Relaxed point defects in ZnGa3ON3 (Pmn21)

Each is one defect in a periodic cell, named by the atoms that it adds and removes. Nearby atoms may have rearranged, and its site needn't be the most stable one. Unless it was free, the lattice is the bulk crystal's, which may come from another functional.

One Ga vacancy (Ga35N36O12Zn12, charge -3), loosely relaxed in r2SCAN:
95
Lattice="0 0 -10.3858 9.5665 0 -5.1929 0 -11.0916 0" pbc="T T T"
N 7.853 -7.778 -13.698
O 9.565 -10.74 -13.609
N 6.361 -5.074 -13.627
N 7.951 -2.37 -13.628
O 6.345 -10.546 -13.54
Ga 6.425 -8.692 -12.976
Ga 7.99 -6.058 -13.015
Ga 6.371 -3.247 -12.992
Ga 9.564 -3.239 -13.002
Zn 4.773 -0.5 -12.964
Zn 7.996 -0.481 -12.991
N 3.187 -8.74 -11.059
N 1.593 -5.97 -11.057
N 6.366 -8.725 -11.049
N 4.778 -5.995 -11.04
N 7.966 -5.978 -11.047
N 3.191 -3.232 -11.035
N 6.37 -3.238 -11.033
O 1.608 -0.553 -10.961
O 4.782 -0.555 -10.936
O 7.953 -0.579 -10.939
Zn 9.564 -10.545 -10.471
Zn 3.173 -10.562 -10.365
Zn 6.394 -10.558 -10.395
Ga 4.776 -7.861 -10.4
Ga 8.012 -7.868 -10.447
Ga 1.58 -7.849 -10.36
Ga 3.182 -5.098 -10.384
Ga 6.379 -5.102 -10.402
Ga 7.971 -2.382 -10.358
Zn 0.004 -10.486 -10.286
Ga 1.595 -2.355 -10.349
Ga 4.783 -2.372 -10.349
N 4.808 -7.86 -8.45
N 1.712 -7.781 -8.507
N 9.565 -5.092 -8.452
O 6.388 -10.544 -8.361
N 7.954 -7.832 -8.449
N 0.002 -5.076 -8.444
N 3.204 -5.072 -8.437
N 6.372 -5.091 -8.445
N 1.612 -2.371 -8.434
N 7.971 -2.366 -8.438
N 4.792 -2.347 -8.43
O 9.562 -10.564 -8.349
O 3.218 -10.549 -8.349
Ga 3.142 -8.695 -7.787
Ga 6.389 -8.709 -7.771
Ga 9.565 -8.713 -7.826
Ga 1.58 -6.06 -7.825
Ga 4.776 -6.018 -7.809
Ga 7.969 -6.007 -7.803
Ga 6.378 -3.251 -7.797
Ga 9.564 -3.253 -7.797
Ga 3.195 -3.247 -7.798
Zn 1.567 -0.482 -7.795
Zn 4.792 -0.499 -7.77
Zn 7.985 -0.51 -7.775
N 3.2 -8.727 -5.859
N 6.377 -8.738 -5.864
N 1.601 -5.977 -5.855
N 7.975 -5.97 -5.862
N 4.791 -5.993 -5.848
N 0.001 -3.234 -5.848
N 3.198 -3.24 -5.84
N 6.376 -3.231 -5.843
O 7.959 -0.551 -5.766
N 0.001 -8.732 -5.72
O 1.612 -0.579 -5.744
O 4.785 -0.554 -5.741
Ga 1.557 -7.867 -5.256
Zn 3.168 -10.557 -5.198
Zn 6.392 -10.56 -5.169
Ga 4.788 -7.859 -5.208
Ga 7.987 -7.85 -5.166
Ga 0 -5.102 -5.22
Ga 3.189 -5.103 -5.208
Ga 6.387 -5.097 -5.189
Ga 1.598 -2.382 -5.165
Ga 4.784 -2.373 -5.156
Ga 7.973 -2.354 -5.156
N 4.757 -7.862 -3.258
N 1.608 -7.833 -3.257
N 3.193 -5.092 -3.252
O 3.173 -10.546 -3.166
N 1.592 -2.368 -3.245
N 4.771 -2.349 -3.238
Ga 3.175 -8.71 -2.579
Ga 1.596 -6.008 -2.613
Ga 4.79 -6.021 -2.615
Ga 3.186 -3.252 -2.603
Zn 1.572 -0.512 -2.586
N -0.001 -8.711 -0.71
N 0.001 -3.222 -0.651
Ga 0.001 -5.09 -0.005

One Ga vacancy (Ga35N36O12Zn12, charge -2, atomic moments summing to 0.7 μB), loosely relaxed in r2SCAN:
95
Lattice="0 0 -10.3858 9.5665 0 -5.1929 0 -11.0916 0" pbc="T T T"
Zn 9.565 -10.507 -15.43
N 7.869 -7.796 -13.656
N 6.36 -5.074 -13.635
N 7.952 -2.37 -13.634
O 6.339 -10.547 -13.549
Ga 6.402 -8.701 -12.985
Ga 7.982 -6.044 -13.025
Ga 6.369 -3.244 -12.997
Zn 4.769 -0.506 -12.972
Zn 7.985 -0.489 -13.003
N 3.175 -8.735 -11.056
N 6.352 -8.734 -11.053
N 1.592 -5.993 -11.054
N 7.966 -5.965 -11.053
N 4.777 -5.996 -11.045
N 3.186 -3.238 -11.042
N 6.368 -3.234 -11.039
O 1.59 -0.55 -10.96
O 4.773 -0.556 -10.943
O 7.949 -0.568 -10.943
Ga 7.933 -7.816 -10.454
Zn 3.167 -10.567 -10.373
Zn 6.375 -10.568 -10.391
Ga 4.763 -7.855 -10.399
Ga 3.179 -5.1 -10.389
Ga 6.369 -5.091 -10.403
Ga 9.565 -5.085 -10.412
Ga 1.592 -2.36 -10.356
Ga 4.777 -2.375 -10.356
Ga 7.967 -2.379 -10.362
Ga 1.576 -7.859 -10.331
N 7.982 -7.851 -8.476
N 1.69 -7.798 -8.456
N 9.564 -5.095 -8.454
O 3.224 -10.545 -8.354
O 6.397 -10.544 -8.361
O 9.565 -10.536 -8.4
N 4.818 -7.859 -8.45
N 0.001 -5.078 -8.446
N 3.202 -5.074 -8.441
N 6.379 -5.097 -8.447
N 1.611 -2.371 -8.441
N 7.974 -2.362 -8.442
N 4.795 -2.35 -8.438
O -0.001 -10.695 -8.345
Ga 3.163 -8.701 -7.79
Ga 6.397 -8.715 -7.774
Ga 1.585 -6.044 -7.827
Ga 4.777 -6.013 -7.812
Ga 7.974 -6.01 -7.805
Ga 9.565 -3.251 -7.8
Ga -0.001 -3.238 -7.815
Ga 3.197 -3.244 -7.806
Ga 6.381 -3.25 -7.802
Zn 1.579 -0.493 -7.809
Zn 4.796 -0.505 -7.777
Zn 7.996 -0.509 -7.779
N 3.211 -8.734 -5.86
N 6.39 -8.734 -5.865
N 1.6 -5.963 -5.857
N 4.79 -5.993 -5.852
N 7.977 -5.992 -5.861
N 0 -3.226 -5.853
N 3.198 -3.234 -5.847
N 6.381 -3.235 -5.849
O 1.617 -0.568 -5.751
O 7.976 -0.551 -5.768
O 4.792 -0.553 -5.749
N 0.003 -8.716 -5.635
Zn 0 -10.6 -5.288
Ga 1.634 -7.814 -5.252
Zn 3.188 -10.568 -5.192
Zn 6.4 -10.566 -5.18
Ga 4.801 -7.854 -5.212
Ga 3.197 -5.088 -5.209
Ga 6.39 -5.098 -5.198
Ga 1.6 -2.379 -5.17
Ga 4.789 -2.373 -5.164
Ga 7.977 -2.36 -5.163
Ga 7.99 -7.858 -5.139
N 4.748 -7.859 -3.262
N 1.588 -7.848 -3.277
N 3.185 -5.096 -3.254
N 1.589 -2.362 -3.251
O 3.165 -10.545 -3.164
N 4.769 -2.352 -3.246
Ga 0.002 -8.718 -2.576
Ga 3.171 -8.715 -2.579
Ga 1.591 -6.007 -2.611
Ga 4.787 -6.014 -2.618
Ga 3.182 -3.249 -2.609
Zn 1.565 -0.51 -2.584
N 0.002 -8.731 -0.673
N 0.001 -3.233 -0.656
Ga 0.003 -5.096 -0.009

One interstitial O atom (Ga36N36O13Zn12, charge -2), loosely relaxed in r2SCAN:
97
Lattice="0 0 -10.3858 9.5665 0 -5.1929 0 -11.0916 0" pbc="T T T"
N 7.962 -2.407 -13.683
O 6.381 -10.544 -13.62
N 7.99 -7.87 -13.605
N 6.377 -5.146 -13.642
N 9.565 -5.118 -13.605
Zn 7.999 -0.538 -13.1
Ga 6.381 -8.752 -12.983
Ga 4.784 -6.017 -12.967
Ga 7.972 -6.017 -12.969
Ga 6.38 -3.28 -13.009
Ga 9.536 -3.245 -12.96
O 4.492 -0.554 -11.195
O 8.268 -0.556 -11.191
N 6.379 -3.325 -11.094
N 6.378 -8.774 -11.044
N 3.173 -8.731 -11.027
N 1.603 -6 -11.015
N 4.785 -6.029 -11.02
N 7.975 -6.028 -11.021
N 3.235 -3.233 -11.01
N 9.526 -3.234 -11.012
O 1.527 -0.574 -10.95
Zn 6.375 -10.615 -10.518
Zn 3.121 -10.583 -10.386
Ga 4.781 -7.873 -10.386
Ga 7.974 -7.873 -10.386
Ga 1.592 -7.848 -10.385
Ga 0.014 -5.09 -10.365
Ga 3.209 -5.074 -10.383
Ga 6.38 -5.1 -10.395
Ga 9.551 -5.074 -10.382
Ga 1.628 -2.389 -10.347
Ga 4.898 -2.25 -10.321
Ga 7.861 -2.25 -10.324
O 6.378 -1.127 -9.65
O 3.21 -10.558 -8.358
O 9.551 -10.556 -8.359
O 0.05 -10.53 -8.41
N 1.6 -7.879 -8.432
N 4.781 -7.84 -8.434
N 7.979 -7.841 -8.434
N 3.158 -5.137 -8.431
N 6.381 -5.13 -8.437
N 4.698 -2.482 -8.368
N 8.057 -2.475 -8.373
N 1.565 -2.379 -8.427
O 6.377 -10.408 -7.972
Zn 4.887 -0.578 -7.898
Zn 7.871 -0.572 -7.9
Ga 0.014 -8.75 -7.751
Ga 3.21 -8.743 -7.764
Ga 9.553 -8.742 -7.766
Ga 1.586 -6.034 -7.775
Ga 4.77 -5.992 -7.792
Ga 7.992 -5.993 -7.794
Ga 3.131 -3.295 -7.769
Ga 6.381 -3.255 -7.817
Zn 1.612 -0.534 -7.778
Ga 6.381 -8.622 -7.678
N 6.379 -3.265 -5.854
N 0.017 -8.73 -5.835
N 3.199 -8.722 -5.844
N 9.56 -8.721 -5.846
N 6.381 -8.639 -5.76
N 1.588 -6.001 -5.822
N 4.769 -5.982 -5.834
N 7.99 -5.984 -5.837
N 3.154 -3.264 -5.821
O 1.663 -0.574 -5.759
O 4.788 -0.581 -5.767
O 7.969 -0.583 -5.769
Zn 6.38 -10.562 -5.326
Zn 0.069 -10.581 -5.194
Zn 3.229 -10.583 -5.227
Zn 9.525 -10.582 -5.228
Ga 1.6 -7.849 -5.193
Ga 4.769 -7.818 -5.168
Ga 7.992 -7.818 -5.167
Ga 3.175 -5.09 -5.172
Ga 6.381 -5.098 -5.202
Ga 1.564 -2.388 -5.152
Ga 4.776 -2.399 -5.206
Ga 7.983 -2.399 -5.207
N 4.796 -2.408 -3.295
O 3.142 -10.529 -3.217
N 1.594 -7.878 -3.239
N 4.771 -7.87 -3.22
N 0.033 -5.134 -3.237
N 3.191 -5.116 -3.219
N 1.622 -2.378 -3.232
Zn 4.762 -0.538 -2.72
Ga 3.181 -8.749 -2.558
Ga 1.605 -6.032 -2.582
Ga 0.055 -3.292 -2.577
Ga 3.221 -3.242 -2.574
Zn 1.581 -0.533 -2.583
N 0.037 -3.266 -0.63

One interstitial O atom (Ga36N36O13Zn12, charge -1, atomic moments summing to 0.9 μB), loosely relaxed in r2SCAN:
97
Lattice="0 0 -10.3858 9.5665 0 -5.1929 0 -11.0916 0" pbc="T T T"
N 7.964 -2.393 -13.672
O 6.382 -10.543 -13.601
N 7.985 -7.87 -13.613
N 6.376 -5.139 -13.644
N 9.564 -5.113 -13.615
Zn 7.993 -0.53 -13.089
Ga 6.381 -8.744 -12.97
Ga 4.783 -6.019 -12.975
Ga 7.972 -6.018 -12.976
Ga 6.38 -3.281 -13.013
Ga 9.543 -3.248 -12.977
N 6.381 -3.334 -11.096
O 4.629 -0.523 -11.127
O 8.151 -0.518 -11.137
N 6.379 -8.773 -11.035
N 3.178 -8.736 -11.034
N 1.599 -5.998 -11.022
N 4.781 -6.029 -11.027
N 7.976 -6.026 -11.028
N 3.223 -3.232 -11.018
N 9.537 -3.231 -11.025
O 1.567 -0.57 -10.952
Zn 6.392 -10.614 -10.46
Zn 3.148 -10.58 -10.385
Ga 4.781 -7.872 -10.387
Ga 7.976 -7.869 -10.388
Ga 1.594 -7.85 -10.392
Ga 0.007 -5.094 -10.375
Ga 3.203 -5.085 -10.387
Ga 6.378 -5.118 -10.399
Ga 9.554 -5.082 -10.39
Ga 1.617 -2.387 -10.35
Ga 4.87 -2.321 -10.329
Ga 7.892 -2.312 -10.344
O 6.385 -1.197 -9.646
O 3.208 -10.556 -8.359
O 9.548 -10.558 -8.357
O 0.039 -10.537 -8.392
N 1.599 -7.875 -8.438
N 4.778 -7.84 -8.438
N 7.981 -7.84 -8.437
N 3.164 -5.122 -8.434
N 6.379 -5.133 -8.44
N 4.719 -2.457 -8.37
N 8.024 -2.453 -8.377
N 1.573 -2.373 -8.432
O 6.375 -10.408 -8.121
Zn 4.856 -0.553 -7.85
Ga 0.012 -8.742 -7.755
Ga 3.205 -8.735 -7.765
Ga 9.555 -8.736 -7.765
Ga 1.586 -6.028 -7.783
Ga 4.768 -5.997 -7.794
Ga 7.991 -5.998 -7.794
Ga 3.135 -3.288 -7.769
Ga 6.373 -3.284 -7.795
Zn 1.613 -0.529 -7.782
Zn 7.895 -0.549 -7.848
Ga 6.379 -8.63 -7.699
N 0.013 -8.733 -5.838
N 3.196 -8.727 -5.846
N 6.38 -8.666 -5.785
N 9.563 -8.729 -5.846
N 1.589 -5.999 -5.83
N 4.77 -5.989 -5.838
N 7.983 -5.99 -5.839
N 3.159 -3.257 -5.823
N 6.376 -3.261 -5.843
O 1.635 -0.569 -5.758
O 4.792 -0.573 -5.767
O 7.973 -0.571 -5.767
Zn 6.382 -10.561 -5.28
Zn 0.055 -10.578 -5.19
Zn 3.216 -10.582 -5.218
Zn 9.552 -10.583 -5.217
Ga 1.598 -7.849 -5.198
Ga 4.773 -7.829 -5.177
Ga 7.987 -7.83 -5.176
Ga 3.179 -5.093 -5.179
Ga 6.378 -5.104 -5.201
Ga 1.57 -2.385 -5.153
Ga 4.775 -2.394 -5.194
Ga 7.979 -2.394 -5.199
N 4.791 -2.395 -3.28
O 3.158 -10.541 -3.198
N 1.593 -7.874 -3.244
N 4.775 -7.871 -3.228
N 0.023 -5.119 -3.244
N 3.19 -5.113 -3.226
N 1.613 -2.374 -3.235
Zn 4.775 -0.53 -2.701
Ga 3.183 -8.742 -2.564
Ga 1.601 -6.026 -2.59
Ga 0.048 -3.284 -2.582
Ga 3.212 -3.249 -2.584
Zn 1.582 -0.528 -2.591
N 0.026 -3.258 -0.638

One interstitial N atom (Ga36N37O12Zn12, charge +1, atomic moments summing to 1.5 μB), loosely relaxed in r2SCAN:
97
Lattice="0 0 -10.3858 9.5665 0 -5.1929 0 -11.0916 0" pbc="T T T"
N 7.979 -7.86 -13.664
N 6.385 -5.11 -13.633
N 7.977 -2.386 -13.65
O 6.395 -10.535 -13.53
Ga 6.397 -8.717 -12.955
Ga 7.985 -6.006 -12.998
Ga 6.38 -3.253 -13.009
Zn 4.793 -0.515 -12.973
Zn 7.98 -0.541 -13.014
N 6.354 -3.233 -11.059
N 3.198 -8.749 -11.028
N 6.384 -8.721 -11.031
N 1.603 -5.973 -11.03
N 4.781 -6.005 -11.036
N 7.95 -5.933 -11.041
N 3.204 -3.239 -11.05
O 1.633 -0.579 -10.993
O 7.922 -0.619 -10.978
O 4.785 -0.533 -10.952
Zn 3.184 -10.587 -10.36
Zn 6.384 -10.575 -10.387
Ga 1.619 -7.825 -10.445
Ga 4.765 -7.849 -10.388
Ga 0.007 -5.081 -10.388
Ga 3.202 -5.081 -10.391
Ga 6.34 -5.049 -10.396
Ga 1.606 -2.391 -10.375
Ga 4.782 -2.352 -10.369
Ga 7.954 -2.431 -10.374
Ga 7.78 -7.679 -10.286
O 0.006 -10.667 -8.567
N 1.603 -7.858 -8.473
N 1.605 -2.385 -8.46
N 7.977 -2.37 -8.461
N 4.788 -2.35 -8.453
O 6.377 -10.533 -8.366
N 4.781 -7.857 -8.436
N 7.94 -7.826 -8.384
N 0.008 -5.109 -8.438
N 3.198 -5.107 -8.443
N 6.376 -5.088 -8.445
O 3.182 -10.533 -8.335
Ga 0.008 -8.838 -8.142
Ga 3.185 -8.714 -7.761
Ga 1.601 -6.003 -7.809
Ga 4.791 -6.001 -7.796
Ga 7.972 -5.961 -7.775
Ga 0.009 -3.254 -7.813
Ga 3.204 -3.252 -7.817
Ga 6.375 -3.236 -7.804
Zn 1.599 -0.541 -7.816
Zn 4.782 -0.514 -7.78
Zn 7.94 -0.533 -7.799
Ga 6.356 -8.731 -7.741
N 0.036 -9.382 -6.266
N 1.631 -5.934 -5.851
N 0.009 -3.24 -5.859
N 3.232 -3.234 -5.867
N 6.381 -3.237 -5.854
N 3.196 -8.716 -5.837
N 6.381 -8.749 -5.836
N 4.804 -6.002 -5.844
N 7.979 -5.976 -5.837
O 1.665 -0.626 -5.783
O 7.949 -0.578 -5.797
O 4.794 -0.532 -5.759
N 0.004 -8.346 -5.501
Ga 7.961 -7.828 -5.251
Zn 3.192 -10.571 -5.194
Zn 6.394 -10.587 -5.17
Ga 4.816 -7.845 -5.194
Ga 0.007 -5.079 -5.202
Ga 3.242 -5.05 -5.207
Ga 6.385 -5.079 -5.195
Ga 1.632 -2.436 -5.181
Ga 4.802 -2.351 -5.175
Ga 7.979 -2.39 -5.177
Zn 0.011 -10.962 -5.092
Ga 1.797 -7.677 -5.09
N 0.008 -5.1 -3.252
N 3.207 -5.089 -3.255
N 1.604 -2.373 -3.268
N 4.795 -2.351 -3.26
O 0.005 -10.536 -3.172
O 3.2 -10.532 -3.174
N 4.801 -7.858 -3.243
N 1.64 -7.825 -3.189
Ga 0.007 -8.695 -2.606
Ga 1.612 -5.96 -2.58
Ga 4.793 -6.003 -2.603
Ga 0.007 -3.241 -2.617
Ga 3.209 -3.237 -2.613
Zn 1.637 -0.533 -2.612
Ga 3.226 -8.731 -2.547
N 0.006 -8.721 -0.671
N 0.008 -3.24 -0.667
Zn 0.008 -10.624 -0.176

One interstitial N atom (Ga36N37O12Zn12, charge +3), loosely relaxed in r2SCAN:
97
Lattice="0 0 -10.3858 9.5665 0 -5.1929 0 -11.0916 0" pbc="T T T"
O 6.378 -10.554 -13.567
Ga 6.358 -8.714 -13.581
N 8.003 -7.834 -13.644
N 6.384 -5.105 -13.617
N 7.976 -2.367 -13.62
O 9.558 -10.53 -13.502
Ga 7.983 -5.981 -12.991
Ga 6.384 -3.244 -12.987
Zn 4.786 -0.528 -12.969
Zn 7.976 -0.529 -12.975
N 6.08 -8.734 -11.331
N 3.17 -3.223 -11.053
N 3.162 -8.741 -11.033
N 1.593 -5.996 -11.03
N 4.782 -5.969 -11.04
N 7.989 -5.973 -11.026
N 6.384 -3.25 -11.032
O 4.795 -0.565 -10.925
O 8.008 -0.6 -10.935
O 1.604 -0.534 -10.941
N 6.834 -9.24 -10.627
Zn 3.188 -10.593 -10.357
Ga 1.542 -7.828 -10.377
Ga 0.012 -5.059 -10.38
Ga 6.385 -5.079 -10.367
Ga 3.145 -5.03 -10.395
Ga 8.017 -2.451 -10.365
Ga 1.587 -2.351 -10.355
Ga 4.761 -2.427 -10.366
Zn 0.019 -10.587 -10.327
Ga 4.434 -7.629 -10.25
Ga 8.38 -7.608 -10.206
Zn 6.407 -0.138 -9.98
N 4.792 -2.352 -8.451
N 7.973 -2.357 -8.451
O 3.185 -10.544 -8.351
N 1.597 -7.852 -8.433
N 4.786 -7.85 -8.408
N 7.99 -7.837 -8.375
N 0.01 -5.098 -8.431
N 3.191 -5.092 -8.45
N 6.381 -5.088 -8.431
N 1.602 -2.352 -8.444
O 6.381 -10.567 -8.175
Ga 3.164 -8.75 -7.751
Ga 0.011 -8.721 -7.756
Ga 1.604 -5.993 -7.789
Ga 4.786 -5.949 -7.776
Ga 7.976 -5.935 -7.759
Ga 0.015 -3.239 -7.812
Ga 3.188 -3.233 -7.798
Ga 6.382 -3.227 -7.789
Zn 1.585 -0.525 -7.765
Ga 6.383 -8.715 -7.714
Zn 4.694 -0.555 -7.699
Zn 8.071 -0.562 -7.695
N 3.196 -8.76 -5.853
N 0.042 -3.233 -5.862
N 0.045 -8.739 -5.828
N 6.381 -8.714 -5.765
N 1.613 -5.999 -5.836
N 4.787 -5.958 -5.846
N 7.981 -5.962 -5.83
N 3.197 -3.225 -5.849
N 6.383 -3.226 -5.84
O 4.763 -0.563 -5.717
O 8.009 -0.562 -5.714
O 1.603 -0.536 -5.749
Zn 6.385 -10.647 -5.282
Ga 4.727 -7.789 -5.278
Zn 0.021 -10.598 -5.161
Ga 1.672 -7.832 -5.187
Ga 8.026 -7.793 -5.249
Ga 3.193 -5.057 -5.193
Ga 6.381 -5.063 -5.184
Ga 0.06 -5.033 -5.196
Ga 1.618 -2.351 -5.163
Zn 3.183 -10.586 -5.143
Ga 4.789 -2.388 -5.144
Ga 7.98 -2.391 -5.146
N 4.728 -7.819 -3.311
N 1.597 -2.349 -3.251
O 0.01 -10.541 -3.152
N 1.591 -7.852 -3.24
N 0.007 -5.093 -3.248
N 3.188 -5.093 -3.244
N 4.79 -2.364 -3.23
O 3.207 -10.529 -3.124
Ga 3.182 -8.717 -2.576
Ga 1.601 -5.991 -2.597
Ga 4.781 -5.982 -2.624
Ga 0.014 -3.233 -2.602
Ga 3.185 -3.237 -2.618
Zn 1.616 -0.522 -2.572
Ga 0.04 -8.753 -2.534
N 0.008 -3.227 -0.654
N 0.003 -8.753 -0.633

One interstitial N atom (Ga36N37O12Zn12, charge -1), loosely relaxed in r2SCAN:
97
Lattice="0 0 -10.3858 9.5665 0 -5.1929 0 -11.0916 0" pbc="T T T"
O 8.961 -10.949 -14.334
N 7.991 -7.839 -13.629
N 6.371 -5.121 -13.623
N 7.931 -2.404 -13.617
O 6.299 -10.537 -13.497
Ga 6.398 -8.717 -12.957
Ga 4.785 -6.014 -12.98
Ga 7.982 -5.993 -12.986
Ga 6.357 -3.279 -12.99
Ga 9.565 -3.22 -13.004
Zn 4.739 -0.528 -12.957
Zn 7.839 -0.584 -12.842
O 1.671 -0.573 -11.053
N 3.198 -8.727 -11.019
N 6.386 -8.707 -11.038
N 1.604 -5.973 -11.024
N 4.785 -5.993 -11.025
N 7.973 -5.968 -11.031
N 6.361 -3.252 -11.037
N 3.197 -3.234 -11.021
O 4.771 -0.556 -10.935
O 7.906 -0.583 -10.794
Zn 9.561 -10.568 -10.522
Zn 3.178 -10.575 -10.356
Zn 6.334 -10.543 -10.378
Ga 1.601 -7.831 -10.394
Ga 4.791 -7.84 -10.382
Ga 7.968 -7.813 -10.383
Ga 0.004 -5.072 -10.382
Ga 3.197 -5.079 -10.382
Ga 6.374 -5.089 -10.376
Ga 7.97 -2.427 -10.356
Ga 1.601 -2.346 -10.353
Ga 4.789 -2.37 -10.339
N 7.977 -2.43 -8.457
O 6.352 -10.505 -8.37
N 1.607 -7.827 -8.441
N 4.791 -7.848 -8.43
N 7.956 -7.833 -8.439
N 0.011 -5.086 -8.432
N 3.202 -5.086 -8.432
N 6.377 -5.102 -8.424
N 1.615 -2.35 -8.436
N 4.801 -2.35 -8.421
O 3.237 -10.539 -8.342
Zn 7.946 -0.538 -7.98
N 0.011 -10.548 -7.869
Ga 3.188 -8.718 -7.764
Ga 1.607 -5.987 -7.793
Ga 4.785 -6.002 -7.785
Ga 7.976 -5.995 -7.781
Ga 6.384 -3.253 -7.772
Ga 3.201 -3.235 -7.796
Ga 0.016 -8.689 -7.699
Ga 6.382 -8.712 -7.738
Zn 1.614 -0.511 -7.731
Zn 4.813 -0.511 -7.737
O 7.872 -0.625 -6.009
N 0.016 -3.234 -5.855
N 3.205 -8.718 -5.846
N 6.402 -8.74 -5.821
N 0.021 -8.646 -5.762
N 1.615 -5.968 -5.839
N 4.796 -5.999 -5.833
N 7.981 -5.988 -5.83
N 3.207 -3.236 -5.842
N 6.38 -3.246 -5.824
O 1.655 -0.563 -5.65
O 4.824 -0.54 -5.719
Zn 3.235 -10.558 -5.18
Ga 4.805 -7.853 -5.194
Ga 8.003 -7.854 -5.197
Ga 1.632 -7.812 -5.187
Ga 0.012 -5.083 -5.198
Ga 3.211 -5.081 -5.192
Ga 6.387 -5.09 -5.187
Ga 1.609 -2.388 -5.154
Ga 4.795 -2.364 -5.154
Ga 7.976 -2.319 -5.158
Zn 6.503 -10.592 -5.132
O 0.007 -10.517 -3.192
O 3.19 -10.515 -3.158
N 4.794 -7.855 -3.241
N 1.635 -7.831 -3.245
N 0.01 -5.109 -3.239
N 3.199 -5.098 -3.238
N 1.594 -2.398 -3.24
N 4.772 -2.368 -3.235
Zn 1.608 -0.525 -2.699
Ga 0.013 -8.676 -2.644
Ga 3.206 -8.71 -2.55
Ga 1.607 -5.995 -2.588
Ga 0.001 -3.257 -2.586
Ga 3.19 -3.254 -2.587
N 0.027 -8.664 -0.73
N 0.005 -3.22 -0.633
Zn 0.012 -10.59 -0.473

One interstitial N atom (Ga36N37O12Zn12, charge -3), loosely relaxed in r2SCAN:
97
Lattice="0 0 -10.3858 9.5665 0 -5.1929 0 -11.0916 0" pbc="T T T"
N 7.972 -7.846 -13.703
O 6.451 -10.523 -13.622
O 9.488 -10.522 -13.616
N 6.376 -5.111 -13.637
N 7.977 -2.404 -13.626
Ga 6.38 -8.716 -12.991
Ga 9.562 -8.717 -12.985
Ga 7.974 -6.023 -13.02
Ga 6.39 -3.28 -12.975
Ga 9.565 -3.282 -12.977
Zn 7.969 -0.535 -13.004
Zn 4.954 -0.545 -12.941
N 3.19 -8.745 -11.062
N 6.388 -8.698 -11.092
N 9.551 -8.702 -11.083
N 4.785 -5.991 -11.053
N 7.975 -5.945 -11.08
N 1.599 -5.985 -11.041
N 3.2 -3.243 -11.023
N 6.377 -3.248 -11.027
O 4.843 -0.593 -10.976
O 7.979 -0.626 -11.032
O 1.666 -0.562 -10.902
Ga 1.582 -7.874 -10.455
Ga 4.789 -7.866 -10.394
Ga 7.968 -7.806 -10.402
Ga 3.197 -5.101 -10.39
Ga 6.376 -5.096 -10.392
Ga 7.978 -2.384 -10.361
Zn 3.362 -10.552 -10.264
Ga 1.61 -2.369 -10.338
Ga 4.795 -2.357 -10.344
Zn 6.547 -10.511 -10.194
Zn 9.397 -10.513 -10.178
O 5.347 -10.247 -8.669
N 7.943 -10.065 -8.577
N 1.591 -7.856 -8.486
N 4.768 -7.757 -8.457
N 7.967 -7.591 -8.496
N 0.005 -5.112 -8.447
N 3.171 -5.083 -8.44
N 6.347 -5.024 -8.443
N 1.567 -2.384 -8.428
N 4.74 -2.358 -8.42
N 7.98 -2.414 -8.43
O 2.874 -10.548 -8.316
Ga 9.447 -8.851 -7.913
Ga 6.471 -8.841 -7.928
Ga 3.226 -8.747 -7.806
Ga 1.6 -6.034 -7.811
Ga 4.786 -5.985 -7.807
Ga 7.973 -5.887 -7.804
Ga 3.16 -3.256 -7.785
Ga 6.345 -3.217 -7.788
Zn 7.987 -0.61 -7.77
Zn 1.41 -0.548 -7.732
Zn 4.538 -0.535 -7.725
N 3.181 -8.74 -5.872
N 6.377 -8.737 -5.945
N 9.556 -8.739 -5.934
N 1.598 -5.989 -5.858
N 4.783 -5.982 -5.849
N 7.971 -5.958 -5.848
N 0.013 -3.247 -5.836
N 3.187 -3.24 -5.831
N 6.371 -3.232 -5.836
O 1.54 -0.587 -5.766
O 4.734 -0.562 -5.727
O 7.981 -0.602 -5.721
Zn 6.365 -10.567 -5.265
Ga 4.79 -7.871 -5.262
Ga 7.967 -7.861 -5.291
Ga 1.584 -7.865 -5.201
Ga 0.006 -5.094 -5.201
Ga 3.187 -5.099 -5.198
Ga 6.37 -5.093 -5.198
Zn 3.044 -10.559 -5.107
Ga 1.594 -2.356 -5.147
Ga 4.777 -2.368 -5.147
Ga 7.978 -2.401 -5.148
O 0.962 -10.291 -3.407
N 4.781 -7.859 -3.296
N 1.595 -7.775 -3.262
N 0.035 -5.03 -3.251
O 3.484 -10.546 -3.15
N 3.209 -5.091 -3.247
N 1.65 -2.366 -3.225
N 4.817 -2.388 -3.236
Ga 3.148 -8.751 -2.612
Ga 1.596 -5.995 -2.615
Ga 4.784 -6.039 -2.619
Ga 3.227 -3.266 -2.591
Ga 0.046 -3.223 -2.596
Zn 1.861 -0.55 -2.511
N 0.017 -3.235 -0.645
Zn 0.034 -10.57 -0.064
Ga 0.01 -5.096 -0.008
